Relaxed structures from a DFT study of the reaction Si-Si + H2O → Si-OH + H-Si of one molecule with one Si-Si bond in silicon-rich hydrogenated amorphous silicon nitride (SiN:H) with 13% H (modelled as Si52N56H16)

They can include metastable forms, forms that only their symmetry keeps from distorting, and reference structures, such as a clean host or a free molecule. Many lattices were held, and may come from another functional. Learned potentials proposed many of the starting structures, and made any amorphous part.

A cell of the film with the gas or its products, at a minimum along the reaction's path (18 H, 56 N, 1 O and 52 Si atoms), relaxed in r2SCAN+rVV10:
127
Lattice="10.9977 -0.0205 -0.093 -0.0211 11.4647 -0.0557 -0.0921 -0.0551 11.6884" pbc="T T T"
N 9.842 7.204 -0.054
N 7.221 10.791 0.01
Si 2.035 4.741 0.155
N 1.194 1.157 0.32
N 2.99 8.451 0.304
Si 5.174 3.768 0.356
Si 8.851 11.165 0.403
Si 7.421 5.688 0.949
Si 5.849 11.41 0.862
N 8.851 1.391 0.956
Si 7.776 2.781 1.03
Si 8.81 8.216 0.998
Si 4.567 8.59 0.997
H 4.443 2.74 1.136
N 8.671 4.313 1.077
N 0.959 9.974 1.248
N 5.763 5.152 1.337
Si 1.545 8.325 1.27
N 9.293 9.829 1.611
N 3.034 4.811 1.682
N 4.894 10.177 1.662
Si 1.094 1.573 1.995
N 8.004 6.993 2.03
N 0.767 3.323 2.136
Si 10.159 4.141 2.187
Si 4.446 5.784 2.246
N 4.325 7.528 2.377
Si 10.769 10.276 2.382
N 10.864 0.533 2.58
Si 9.411 1.359 2.604
N 6.888 2.639 2.57
Si 6.62 0.958 2.911
N 10.277 5.7 2.903
N 1.602 7.764 2.894
Si 2.2 3.946 2.974
Si 4.268 10.934 3.117
N 9.493 2.96 3.226
N 8.226 0.495 3.439
Si 8.684 6.268 3.464
Si 2.718 1.147 3.626
Si 3.17 8.111 3.617
Si 0.691 6.476 3.735
Si 7.914 3.309 3.831
H -0.02 9.638 3.771
N 7.552 4.98 3.941
N 4.6 5.438 3.92
N 1.79 5.201 4.015
N 5.518 0.349 4.127
N 3.067 2.816 4.079
N 3.544 9.693 4.069
H 6.708 8.293 4.541
Si 6.033 5.137 4.826
Si 3.176 5.683 4.873
N 8.977 7.18 4.927
Si 8.454 0.786 5.104
N 2.292 0.353 5.169
N 2.975 7.325 5.153
N 7.919 2.433 5.327
H 9.867 0.633 5.472
N 5.543 3.629 5.546
Si 10.544 6.594 5.631
Si 7.429 7.6 5.638
Si 3.089 10.357 5.611
Si 3.83 3.227 5.655
N 7.443 11.037 5.739
Si 5.85 0.1 5.842
H 9.516 9.625 5.798
H 10.223 5.19 6.025
N 6.462 6.25 6.1
H -0.037 10.682 6.083
H 0.687 2.182 6.222
N 3.257 4.753 6.245
Si 6.748 2.879 6.501
N 4.557 10.639 6.495
Si 1.829 1.307 6.56
Si 2.228 7.693 6.661
N 2.087 9.393 6.661
Si 8.436 10.063 6.672
N 6.092 1.409 6.974
N 3.271 2.19 6.95
N 0.583 7.192 7.026
N 7.626 8.588 7.026
Si 0.665 10.251 7.276
Si 3.934 5.347 7.704
Si 6.257 5.564 7.711
N 7.087 4.017 7.758
N 3.261 6.955 7.843
N 1.446 0.235 7.884
N 8.883 11.061 8.027
H 8.242 0.353 8.247
Si 4.601 10.529 8.273
H 7.891 3.95 8.393
N 10.693 9.328 8.357
Si 6.917 8.355 8.544
Si 5.645 1.155 8.622
Si 3.695 2.479 8.646
Si 0.015 7.648 8.624
N 5.25 8.937 8.713
H 9.777 6.849 8.761
N 3.505 4.161 8.912
N 6.818 6.685 8.982
Si 2.534 -0.033 9.219
Si 4.004 7.78 9.158
Si 9.416 10.08 9.326
H 6.832 1.301 9.504
N 7.97 9.093 9.698
N 2.718 1.622 9.798
H 9.96 3.591 9.765
O 9.168 4.145 9.867
H 0.299 2.585 9.998
N 1.017 7.529 10.048
N 4.502 6.385 10.177
N 1.785 10.364 10.311
Si 2.324 8.69 10.381
H 6.817 2.966 10.53
Si 3.744 4.865 10.471
Si 6.148 6.62 10.67
H 9.061 4.253 10.836
H 9.215 6.987 10.775
N 9.963 10.808 10.822
Si 1.516 2.363 10.855
Si 7.226 9.081 11.28
N 6.522 2.913 11.5
N 5.765 8.195 11.513
Si 0.667 10.919 11.503
H 4.912 0.595 11.625
Si 0.436 6.782 11.557

A cell of the film after the reaction (18 H, 56 N, 1 O and 52 Si atoms), relaxed in r2SCAN+rVV10:
127
Lattice="10.9977 -0.0205 -0.093 -0.0211 11.4647 -0.0557 -0.0921 -0.0551 11.6884" pbc="T T T"
N 7.128 10.866 -0.061
N 1.184 1.055 0.348
Si 5.225 3.727 0.335
Si 2.251 4.445 0.283
N 2.884 8.361 0.263
Si 8.775 11.181 0.363
H 1.081 5.289 0.617
Si 5.755 11.421 0.833
N 8.857 1.383 0.94
Si 7.44 5.683 0.913
Si 7.803 2.777 1.004
Si 8.636 8.325 1.019
Si 4.466 8.544 0.951
H 4.523 2.655 1.073
N 8.693 4.307 1.062
Si 1.411 8.177 1.174
N 0.837 9.85 1.192
N 5.804 5.113 1.323
N 9.167 9.903 1.61
N 4.822 10.142 1.611
N 3.188 4.609 1.768
Si 1.082 1.499 2.015
N 7.979 6.99 2.02
N 0.779 3.25 2.164
Si 10.165 4.091 2.184
Si 4.494 5.714 2.263
N 4.277 7.462 2.328
Si 10.693 10.222 2.343
N 6.878 2.623 2.534
N 10.845 0.47 2.6
Si 9.397 1.312 2.593
N 1.55 7.666 2.813
Si 6.577 0.944 2.88
N 10.258 5.653 2.884
Si 2.219 3.852 3.017
Si 4.23 10.884 3.088
N 9.482 2.916 3.214
N 8.18 0.48 3.412
Si 8.668 6.239 3.439
Si 2.705 1.089 3.634
Si 3.108 8.055 3.554
H 10.876 9.501 3.611
Si 0.675 6.408 3.706
Si 7.902 3.275 3.809
N 7.547 4.947 3.937
N 4.625 5.439 3.947
N 1.797 5.149 3.991
N 3.492 9.637 4.027
N 5.483 0.31 4.096
N 3.067 2.745 4.117
H 6.679 8.241 4.529
Si 6.041 5.105 4.843
Si 3.172 5.652 4.862
N 8.962 7.157 4.898
Si 8.416 0.749 5.075
N 2.914 7.292 5.11
N 2.267 0.302 5.163
N 7.896 2.401 5.31
H 9.829 0.595 5.436
N 5.528 3.603 5.563
Si 10.519 6.555 5.589
Si 7.42 7.571 5.626
Si 3.058 10.302 5.581
Si 3.818 3.185 5.67
N 7.406 10.996 5.7
Si 5.816 0.06 5.812
H 9.488 9.619 5.78
H 10.19 5.156 6.001
H -0.046 10.67 6.013
N 6.476 6.213 6.112
H 0.676 2.156 6.179
N 3.238 4.718 6.236
Si 1.806 1.275 6.539
Si 6.732 2.832 6.489
N 4.527 10.593 6.459
Si 2.191 7.66 6.63
N 2.054 9.361 6.646
Si 8.404 10.046 6.654
N 6.065 1.365 6.957
N 3.246 2.15 6.953
N 0.537 7.184 6.971
N 7.602 8.567 7.008
Si 0.623 10.242 7.227
Si 3.907 5.307 7.698
Si 6.241 5.532 7.712
N 7.088 3.974 7.758
N 3.226 6.914 7.812
N 1.403 0.213 7.859
N 8.805 11.073 8.001
H 8.134 0.338 8.212
H 8.001 3.96 8.211
Si 4.55 10.485 8.236
N 10.61 9.353 8.286
Si -0.067 7.675 8.527
Si 6.871 8.336 8.517
Si 5.603 1.105 8.603
Si 3.661 2.431 8.647
H 9.666 6.928 8.649
N 5.198 8.894 8.668
N 3.485 4.117 8.909
N 6.8 6.664 8.971
Si 3.953 7.747 9.135
Si 2.464 11.385 9.136
Si 9.345 10.091 9.295
H 6.788 1.236 9.489
N 7.885 9.108 9.681
N 2.692 1.558 9.791
N 0.93 7.579 9.949
H 0.295 2.637 10.136
N 4.474 6.351 10.146
Si 2.256 8.66 10.337
N 1.731 10.332 10.285
H 6.833 2.906 10.477
Si 3.768 4.82 10.457
O 10.704 5.367 10.467
Si 6.113 6.62 10.652
H 8.952 7.37 10.687
N 9.896 10.803 10.79
Si 1.525 2.263 10.899
H 9.991 4.878 10.912
Si 0.081 6.851 11.288
Si 7.093 9.144 11.25
N 5.658 8.203 11.448
N 6.571 2.891 11.456
N 9.526 7.444 11.533
Si 0.601 10.852 11.484
H 4.791 0.607 11.623

A cell of the film with the gas or its products, at a minimum along the reaction's path (18 H, 56 N, 1 O and 52 Si atoms), relaxed in r2SCAN+rVV10:
127
Lattice="11.4863 -0.1544 0.0192 -0.1547 11.3908 0.1011 0.0189 0.1016 11.1727" pbc="T T T"
H 4.103 8.063 0.081
N 4.721 5.584 0.21
Si 7.36 6.875 0.176
Si 4.991 3.834 0.423
Si 2.061 3.22 0.535
H 7.655 5.535 0.712
N 8.897 10.441 0.754
N 1.474 1.623 0.928
Si 0.811 10.029 0.883
N -0.087 6.662 1.011
H 4.197 10.324 0.971
Si 4.704 7.138 1.066
Si 9.377 8.876 1.244
N 6.34 7.58 1.413
N 7.844 1.471 1.457
Si 10.371 5.208 1.689
N 11.042 8.993 1.664
Si 7.94 11.207 1.976
N 4.717 3.428 2.086
N 1.98 3.931 2.065
Si 4.835 10.768 2.232
Si 0.321 7.741 2.301
N 6.502 10.28 2.269
N 1.736 10.635 2.268
H 7.481 3.807 2.393
Si 1.756 0.926 2.571
H 8.181 5.391 2.56
Si 4.791 1.73 2.713
N 1.967 7.982 2.74
N 8.607 8.423 2.709
Si 6.896 8.635 2.691
Si 3.452 4.445 2.836
N 9.114 5.7 2.82
Si 7.724 2.433 2.861
Si 0.459 4.15 2.863
Si 3.368 6.869 2.865
H 8.718 11.204 3.226
N 3.212 1.407 3.512
Si 2.271 9.564 3.497
N 6.274 1.872 3.636
N 4.016 9.843 3.568
Si 9.284 7.168 3.716
N 11.003 7.186 3.757
N 0.49 1.011 3.867
N 9.122 2.319 3.869
Si 10.892 2.277 4.029
N 1.076 4.921 4.315
N 6.371 8.39 4.313
N 4.005 7.231 4.437
H 8.908 2.837 4.728
Si 4.763 8.786 4.706
Si 2.572 4.04 4.898
H 6.595 5.839 4.889
Si 0.331 6.363 4.871
N 1.374 9.864 5.046
Si 3.127 1.813 5.239
Si 0.849 0.042 5.312
Si 6.319 2.072 5.314
N 8.661 7.351 5.332
Si 6.959 7.176 5.429
H 6.83 3.431 5.643
N 10.939 2.792 5.711
N 1.55 7.235 5.651
Si 3.16 6.642 5.765
H 7.278 1.081 5.857
N 4.741 1.729 5.898
N 10.628 5.82 6.062
N 3.117 4.994 6.193
N 2.113 0.827 6.277
N 10.937 -0.088 6.434
Si 1.099 8.692 6.37
N 4.636 9.206 6.38
H 4.269 10.134 6.578
Si 11.205 4.302 6.655
Si 9.792 7.228 6.654
N 10.881 8.565 6.837
Si 10.747 1.574 6.901
H 3.775 7.223 6.895
N 6.424 7.261 7.093
Si 1.867 5.118 7.417
Si 4.94 1.428 7.595
H 8.324 4.302 7.676
H 7.532 11.351 7.726
H 10.335 4.152 7.821
Si 5.164 8.284 7.787
Si 10.744 10.027 7.824
Si 1.992 1.29 7.995
N 9.459 1.879 8.021
N 1.911 8.715 7.964
H 4.896 11.381 7.964
N 0.491 2.125 8.054
N 6.425 2.187 8.134
N 7.544 4.74 8.161
N 9.013 7.193 8.223
Si 7.88 1.233 8.347
N 3.523 2.075 8.277
Si 7.446 6.466 8.292
H 6.436 9.968 8.546
Si 2.361 7.097 8.565
N 2.1 4.211 8.849
N 4.905 4.535 8.888
N 4.091 7.297 8.908
O 5.761 9.356 8.872
Si 6.406 3.722 8.953
Si 1.233 9.897 9.083
Si 10.744 2.235 9.238
Si 3.56 3.492 9.211
N 9.547 9.919 9.168
N 1.858 0.163 9.362
Si 9.63 8.131 9.598
Si 5.003 6.092 9.717
N 6.639 6.692 9.787
N 1.256 6.446 9.855
N 8.057 0.951 10.032
N 10.955 3.75 10.01
Si 1.052 4.69 10.115
H 8.933 5.245 10.207
N 10.763 0.932 10.355
Si 9.248 11.222 10.397
Si 0.231 7.572 10.611
N 6.466 3.335 10.719
N 1.161 9.086 10.662
Si 0.887 0.643 10.833
N 3.611 3.193 10.897
Si 9.543 4.144 10.984
Si 7.864 2.34 11.105
N 8.783 7.948 11.108

A cell of the film after the reaction (18 H, 56 N, 1 O and 52 Si atoms), relaxed in r2SCAN+rVV10:
127
Lattice="11.4863 -0.1544 0.0192 -0.1547 11.3908 0.1011 0.0189 0.1016 11.1727" pbc="T T T"
H 4.106 8.058 0.089
N 4.713 5.579 0.214
Si 7.354 6.869 0.182
Si 4.98 3.827 0.423
Si 2.048 3.219 0.535
H 7.637 5.525 0.707
N 8.883 10.44 0.755
N 1.462 1.622 0.929
Si 0.798 10.029 0.884
N 11.383 6.508 1.035
H 4.189 10.321 0.971
Si 4.698 7.123 1.077
Si 9.366 8.877 1.247
N 6.332 7.579 1.416
N 7.831 1.47 1.458
Si 10.357 5.207 1.691
N 11.03 8.994 1.666
Si 7.929 11.207 1.976
N 4.703 3.426 2.086
N 1.966 3.93 2.066
Si 4.823 10.77 2.236
Si 0.307 7.741 2.304
N 6.489 10.278 2.263
N 1.724 10.635 2.269
H 7.467 3.806 2.392
Si 1.743 0.926 2.573
H 8.169 5.379 2.576
Si 4.778 1.731 2.717
N 1.955 7.983 2.741
N 8.597 8.424 2.713
Si 6.887 8.637 2.696
Si 3.438 4.442 2.837
N 9.1 5.701 2.823
Si 7.711 2.431 2.861
Si 0.445 4.15 2.865
Si 3.35 6.867 2.869
H 8.702 11.202 3.229
N 3.199 1.407 3.513
Si 2.257 9.566 3.5
N 6.261 1.871 3.637
N 4.003 9.841 3.563
Si 9.271 7.167 3.721
N 10.991 7.188 3.761
N 0.477 1.012 3.867
N 9.109 2.317 3.869
Si 10.878 2.278 4.032
N 1.064 4.923 4.315
N 6.358 8.393 4.314
N 3.992 7.229 4.437
H 8.89 2.818 4.737
Si 4.748 8.785 4.704
Si 2.557 4.039 4.899
H 6.575 5.845 4.898
Si 0.32 6.365 4.874
N 1.359 9.865 5.046
Si 3.114 1.813 5.241
Si 0.835 0.044 5.314
Si 6.302 2.087 5.316
N 8.646 7.351 5.337
Si 6.943 7.183 5.436
H 6.797 3.455 5.634
N 10.924 2.791 5.714
N 1.541 7.238 5.652
Si 3.149 6.641 5.767
H 7.273 1.109 5.856
N 4.727 1.732 5.897
N 10.617 5.823 6.065
N 3.103 4.993 6.194
N 2.098 0.829 6.277
N 10.923 -0.087 6.436
Si 1.088 8.693 6.373
N 4.607 9.206 6.373
H 4.371 10.176 6.57
Si 11.189 4.301 6.656
Si 9.779 7.229 6.658
N 10.869 8.565 6.839
Si 10.731 1.574 6.907
H 3.781 7.212 6.895
N 6.404 7.269 7.1
Si 1.851 5.115 7.417
Si 4.93 1.422 7.595
H 8.344 4.326 7.738
H 7.534 11.343 7.707
H 10.321 4.155 7.824
Si 5.129 8.283 7.774
Si 10.732 10.028 7.824
Si 1.979 1.291 7.996
N 9.446 1.881 8.028
N 1.896 8.71 7.969
H 4.888 11.377 7.961
N 0.478 2.124 8.058
N 6.413 2.184 8.133
N 7.527 4.751 8.174
N 8.999 7.194 8.227
Si 7.864 1.21 8.339
N 3.511 2.075 8.276
Si 7.427 6.479 8.298
Si 2.335 7.09 8.571
O 5.711 9.434 8.787
N 2.089 4.213 8.851
N 4.896 4.532 8.889
N 4.062 7.284 8.916
Si 6.396 3.715 8.951
Si 1.219 9.896 9.083
Si 10.728 2.233 9.241
Si 3.548 3.49 9.21
N 9.55 9.917 9.178
N 1.847 0.161 9.364
Si 9.618 8.135 9.6
Si 4.985 6.085 9.718
H 5.525 9.298 9.725
N 6.613 6.728 9.792
N 1.236 6.441 9.86
N 8.043 0.947 10.031
N 10.941 3.749 10.012
Si 1.037 4.686 10.116
H 8.922 5.245 10.211
N 10.749 0.931 10.36
Si 9.234 11.22 10.395
Si 0.214 7.571 10.615
N 6.454 3.33 10.721
N 1.151 9.084 10.664
Si 0.873 0.642 10.833
N 3.598 3.194 10.897
Si 9.529 4.141 10.986
Si 7.852 2.333 11.101
N 8.77 7.948 11.113

A cell of the film with the gas or its products, at a minimum along the reaction's path (18 H, 56 N, 1 O and 52 Si atoms), relaxed in r2SCAN+rVV10:
127
Lattice="11.4863 -0.1544 0.0192 -0.1547 11.3908 0.1011 0.0189 0.1016 11.1727" pbc="T T T"
Si 7.384 6.914 0.178
N 4.76 5.582 0.255
Si 5.015 3.829 0.469
Si 2.073 3.208 0.574
H 7.655 5.568 0.707
N 8.912 10.45 0.773
Si 0.848 10.044 0.872
N 1.447 1.641 0.997
N -0.052 6.678 1.022
H 4.223 10.329 0.995
Si 4.73 7.145 1.093
Si 9.409 8.888 1.246
N 6.363 7.613 1.42
N 7.862 1.48 1.489
N 11.078 8.994 1.643
Si 10.411 5.223 1.695
Si 7.968 11.218 2.001
N 4.734 3.435 2.129
N 2.002 3.952 2.087
Si 0.347 7.753 2.31
N 6.524 10.3 2.297
N 1.745 10.644 2.298
Si 4.853 10.782 2.257
H 7.475 3.818 2.428
Si 1.755 0.93 2.611
H 8.213 5.397 2.555
N 8.639 8.433 2.715
Si 6.929 8.656 2.7
Si 4.793 1.736 2.753
N 9.144 5.708 2.818
N 1.986 8.002 2.762
Si 7.724 2.441 2.889
Si 0.476 4.154 2.881
Si 3.47 4.464 2.856
Si 3.373 6.883 2.886
H 8.75 11.206 3.248
Si 2.279 9.58 3.534
N 3.216 1.412 3.554
N 4.033 9.853 3.588
N 6.278 1.871 3.67
Si 9.314 7.169 3.717
N 11.032 7.198 3.773
N 0.492 1.021 3.899
N 9.122 2.326 3.892
Si 10.891 2.288 4.045
N 1.091 4.916 4.337
N 6.396 8.399 4.322
N 4.005 7.236 4.458
H 6.619 5.822 4.732
Si 4.779 8.769 4.689
H 8.91 2.832 4.758
Si 2.596 4.062 4.911
Si 0.367 6.368 4.885
N 1.4 9.88 5.112
Si 0.837 0.063 5.347
Si 3.136 1.841 5.276
Si 6.317 2.079 5.348
N 8.667 7.322 5.327
Si 6.977 7.114 5.375
N 10.921 2.812 5.723
H 6.8 3.45 5.673
N 1.595 7.226 5.656
H 7.294 1.106 5.89
N 4.747 1.702 5.941
Si 3.227 6.662 5.872
N 10.663 5.847 6.087
N 3.145 4.98 6.225
N 2.092 0.885 6.328
N 10.92 -0.048 6.444
Si 1.064 8.641 6.405
N 4.699 9.116 6.431
Si 11.198 4.31 6.665
Si 9.791 7.247 6.659
H 5.425 9.799 6.682
N 10.845 8.604 6.811
Si 10.72 1.603 6.918
N 6.4 7.084 7.042
H 2.726 11.08 7.177
Si 4.732 7.562 7.303
Si 1.871 5.036 7.424
H 3.563 9.806 7.464
Si 4.996 1.422 7.641
H 7.56 11.353 7.746
H 10.324 4.184 7.831
H 8.405 4.314 7.824
Si 10.833 10.063 7.821
H 5.321 0.015 7.897
N 9.443 1.909 8.048
N 1.745 8.478 8.017
O 3.043 10.508 7.966
Si 1.961 1.398 8.094
N 0.45 2.189 8.067
N 6.455 2.22 8.162
N 8.998 7.236 8.223
N 3.569 2.056 8.328
N 7.595 4.747 8.264
Si 7.452 6.47 8.317
Si 7.881 1.229 8.374
Si 2.285 6.968 8.597
N 2.117 4.157 8.883
N 4.939 4.534 8.937
N 4.048 7.191 8.887
Si 6.441 3.724 9.007
Si 1.462 9.962 9.008
N 9.667 9.949 9.201
Si 10.711 2.268 9.264
Si 3.6 3.48 9.26
N 1.759 0.298 9.46
Si 9.681 8.156 9.6
Si 5.024 6.089 9.768
N 6.626 6.781 9.793
N 1.277 6.39 9.926
N 10.949 3.781 10.021
N 8.046 0.944 10.059
Si 1.059 4.649 10.152
H 8.945 5.278 10.256
N 10.713 1.008 10.425
Si 9.264 11.24 10.418
Si 0.297 7.608 10.615
N 1.257 9.132 10.637
N 6.484 3.332 10.769
Si 0.826 0.688 10.893
N 3.632 3.193 10.946
Si 9.552 4.164 11.013
Si 7.884 2.337 11.133
N 8.814 7.972 11.104
H 4.154 8.136 11.238

A cell of the film with the gas or its products, at a minimum along the reaction's path (18 H, 56 N, 1 O and 52 Si atoms), relaxed in r2SCAN+rVV10:
127
Lattice="11.4863 -0.1544 0.0192 -0.1547 11.3908 0.1011 0.0189 0.1016 11.1727" pbc="T T T"
N 4.725 5.593 0.229
Si 7.346 6.908 0.17
Si 5.004 3.84 0.446
Si 2.075 3.211 0.56
H 7.63 5.558 0.681
N 8.883 10.446 0.767
Si 0.787 10.032 0.919
N 1.461 1.632 0.968
H 4.198 10.354 0.964
N 11.378 6.518 1.053
Si 4.691 7.15 1.076
Si 9.37 8.884 1.254
N 6.325 7.607 1.41
N 7.855 1.484 1.474
Si 10.381 5.198 1.706
N 11.023 9.001 1.703
Si 7.943 11.221 1.992
N 4.729 3.453 2.109
N 1.992 3.945 2.08
Si 4.831 10.796 2.232
Si 0.303 7.748 2.323
N 6.497 10.3 2.275
N 1.725 10.643 2.296
H 7.473 3.817 2.41
Si 1.746 0.936 2.597
H 8.181 5.381 2.556
Si 4.785 1.751 2.73
N 8.599 8.416 2.714
Si 6.895 8.653 2.685
Si 3.461 4.473 2.843
N 9.112 5.694 2.818
N 1.948 7.999 2.754
Si 7.725 2.444 2.878
Si 0.474 4.159 2.889
Si 3.34 6.887 2.871
H 8.715 11.205 3.245
N 3.208 1.429 3.527
Si 2.258 9.577 3.524
N 6.271 1.876 3.647
N 4.011 9.858 3.553
Si 9.28 7.155 3.716
N 10.998 7.183 3.783
N 0.469 1.014 3.865
N 9.123 2.334 3.887
Si 10.894 2.29 4.049
N 1.098 4.939 4.332
N 6.372 8.403 4.307
N 3.969 7.262 4.441
H 6.578 5.83 4.741
Si 4.759 8.787 4.659
H 8.904 2.825 4.76
Si 2.61 4.081 4.91
Si 0.352 6.375 4.896
N 1.381 9.879 5.089
Si 0.84 0.07 5.322
Si 3.129 1.844 5.256
Si 6.308 2.099 5.325
N 8.639 7.314 5.328
Si 6.945 7.126 5.371
H 6.778 3.478 5.635
N 10.948 2.804 5.733
N 1.567 7.248 5.681
H 7.3 1.14 5.864
N 4.745 1.705 5.927
Si 3.208 6.698 5.864
N 10.645 5.84 6.092
N 2.047 0.93 6.247
N 3.145 5.019 6.22
N 10.923 -0.069 6.436
Si 1.056 8.684 6.396
N 4.697 9.175 6.391
H 5.486 9.799 6.607
Si 11.207 4.309 6.666
Si 9.77 7.239 6.654
N 10.832 8.593 6.817
Si 10.796 1.589 6.933
N 6.36 7.124 7.034
H 3.638 10.189 7.173
Si 4.696 7.627 7.291
Si 1.874 5.072 7.42
H 7.769 0.011 7.601
Si 5.033 1.42 7.619
H 10.361 4.167 7.85
H 8.401 4.359 7.811
Si 10.73 10.053 7.814
H 5.538 0.058 7.858
O 3.258 10.774 7.903
Si 2.057 1.205 8.03
N 1.783 8.612 8.024
N 9.506 1.907 8.051
N 0.539 2.084 8.099
N 6.489 2.257 8.129
N 7.582 4.781 8.245
N 8.961 7.247 8.208
Si 7.922 1.267 8.347
N 3.6 2.006 8.346
Si 7.414 6.496 8.3
Si 2.26 7.031 8.592
H 3.732 10.54 8.716
N 2.136 4.188 8.864
N 4.927 4.536 8.916
N 4.025 7.228 8.88
Si 6.44 3.746 8.986
Si 1.206 9.9 9.11
Si 3.594 3.459 9.234
N 9.559 9.94 9.183
Si 10.778 2.221 9.263
N 1.796 0.169 9.473
Si 9.619 8.153 9.594
Si 4.993 6.095 9.742
N 6.593 6.795 9.779
N 1.229 6.404 9.9
N 8.046 0.962 10.038
N 10.973 3.742 10.023
Si 1.069 4.649 10.131
H 8.98 5.272 10.243
N 10.728 0.956 10.418
Si 9.234 11.236 10.413
Si 0.207 7.559 10.63
N 1.127 9.08 10.692
N 6.48 3.349 10.75
Si 0.84 0.652 10.896
N 3.63 3.187 10.927
Si 9.566 4.14 10.996
Si 7.876 2.347 11.118
N 8.774 7.971 11.108
H 4.116 8.153 11.23

A cell of the film with the gas or its products, at a minimum along the reaction's path (18 H, 56 N, 1 O and 52 Si atoms), relaxed in r2SCAN+rVV10:
127
Lattice="11.4863 -0.1544 0.0192 -0.1547 11.3908 0.1011 0.0189 0.1016 11.1727" pbc="T T T"
Si 7.397 6.919 0.133
H 4.13 8.021 0.078
N 4.76 5.579 0.209
Si 5.013 3.826 0.412
Si 2.074 3.215 0.524
H 7.691 5.574 0.652
N 8.917 10.453 0.712
N 1.483 1.618 0.898
Si 0.872 10.034 0.919
N -0.035 6.686 1.008
H 4.21 10.338 0.966
Si 4.743 7.125 1.077
Si 9.408 8.894 1.208
N 7.867 1.487 1.44
N 6.376 7.604 1.382
N 11.068 9.001 1.626
Si 10.421 5.231 1.663
Si 7.969 11.223 1.945
N 4.738 3.44 2.073
N 2.004 3.927 2.059
N 6.526 10.303 2.244
Si 4.851 10.79 2.218
Si 0.353 7.765 2.3
N 1.747 10.668 2.301
H 7.489 3.828 2.36
H 8.225 5.416 2.526
Si 1.771 0.966 2.552
Si 4.804 1.747 2.707
N 8.639 8.441 2.677
Si 6.927 8.661 2.662
Si 7.735 2.455 2.838
Si 3.477 4.465 2.815
N 9.158 5.726 2.787
N 1.989 8.017 2.764
Si 0.495 4.207 2.865
Si 3.376 6.89 2.866
H 8.759 11.213 3.188
N 3.224 1.44 3.499
Si 2.284 9.601 3.532
N 6.29 1.895 3.623
N 4.035 9.878 3.558
Si 9.321 7.188 3.69
N 0.496 1.078 3.818
N 9.134 2.359 3.842
N 11.038 7.232 3.763
Si 10.901 2.341 4.001
N 1.133 5.002 4.299
N 6.393 8.413 4.28
N 4.013 7.25 4.429
H 8.913 2.878 4.699
H 6.625 5.845 4.736
Si 4.778 8.801 4.666
Si 2.612 4.093 4.885
Si 0.408 6.449 4.888
N 1.36 9.913 5.066
Si 3.12 1.843 5.225
Si 0.809 0.1 5.257
Si 6.315 2.108 5.301
N 8.672 7.348 5.302
Si 6.974 7.153 5.354
H 6.813 3.472 5.632
N 10.935 2.867 5.682
N 1.609 7.315 5.719
H 7.28 1.124 5.847
N 4.738 1.752 5.882
Si 3.248 6.71 5.858
N 10.688 5.884 6.062
N 10.776 0.016 6.231
N 2.075 0.865 6.244
N 3.148 5.026 6.197
Si 1.118 8.771 6.449
N 4.612 9.151 6.364
Si 11.216 4.349 6.626
Si 9.799 7.256 6.627
H 4.998 10.037 6.692
Si 10.714 1.632 6.844
N 10.86 8.616 6.794
N 6.401 7.148 7.023
Si 4.728 7.657 7.271
Si 1.881 5.082 7.389
H 7.714 -0.031 7.601
Si 4.96 1.419 7.571
Si 10.601 10.136 7.592
H 10.359 4.193 7.804
H 8.402 4.33 7.784
H 4.998 11.371 7.901
Si 1.986 1.253 7.977
N 9.457 1.919 8.001
N 0.478 2.076 8.02
H 0.48 10.529 7.996
N 6.433 2.197 8.118
N 1.861 8.708 8.08
N 7.577 4.755 8.203
N 9.015 7.236 8.195
Si 7.886 1.24 8.322
N 3.534 2.034 8.275
Si 7.451 6.488 8.277
Si 2.287 7.043 8.552
N 2.115 4.191 8.832
Si 6.428 3.719 8.948
N 4.925 4.529 8.882
N 4.059 7.229 8.873
N 9.643 9.967 9.097
Si 10.753 2.228 9.212
Si 3.578 3.467 9.197
N 1.836 0.132 9.358
Si 2.181 9.83 9.448
Si 9.711 8.18 9.554
H 4.243 9.088 9.63
O 3.803 9.957 9.607
Si 5.024 6.083 9.722
N 6.626 6.784 9.755
N 1.245 6.423 9.851
N 8.078 0.965 10.008
N 10.972 3.743 9.977
Si 1.061 4.671 10.101
H 8.986 5.27 10.196
N 10.775 0.949 10.352
Si 9.276 11.244 10.359
Si 0.326 7.63 10.634
N 6.486 3.334 10.711
Si 0.885 0.613 10.806
N 1.417 9.031 10.82
N 3.628 3.197 10.887
Si 9.577 4.154 10.965
Si 7.89 2.35 11.087
N 8.828 7.983 11.052
